Relaxed surfaces of Rh5Pd2 (R-3m)

Miller indices refer to the conventional cell with roughly a = 2.7 Å, c = 46.1 Å. A slab's termination, or an adsorbate's site, needn't be the most stable one. Unless it was free, the lattice is the bulk crystal's, which may come from another functional.

A (0001) slab (2 Pd and 5 Rh atoms), relaxed in PBEsol:
7
Lattice="2.6903 0 0 -1.3451 2.3299 0 0 0 27.4522" pbc="T T F"
Pd 0 0 7.175
Rh 0 1.553 9.416
Rh 1.345 0.777 11.546
Rh 0 0 13.726
Rh 0 1.553 15.907
Rh 1.345 0.777 18.036
Pd 0 0 20.277
